Relaxed surfaces of Ge3Ta5 (P4mm)

Miller indices refer to the conventional cell with roughly a = 3.3 Å, c = 12.1 Å. A slab's termination, or an adsorbate's site, needn't be the most stable one. Unless it was free, the lattice is the bulk crystal's, which may come from another functional.

A (001) slab (Ge3Ta5), relaxed in r2SCAN with the first 4 atoms held:
8
Lattice="3.4485 0 0 0 3.4485 0 0 0 24.7391" pbc="T T F"
Ta 0 0 10.19
Ge 1.724 1.724 11.623
Ta 0 0 13.027
Ta 1.724 1.724 14.509
Ge 0 0 7.469
Ta 1.724 1.724 8.66
Ta 0 0 16.185
Ge 1.724 1.724 17.276
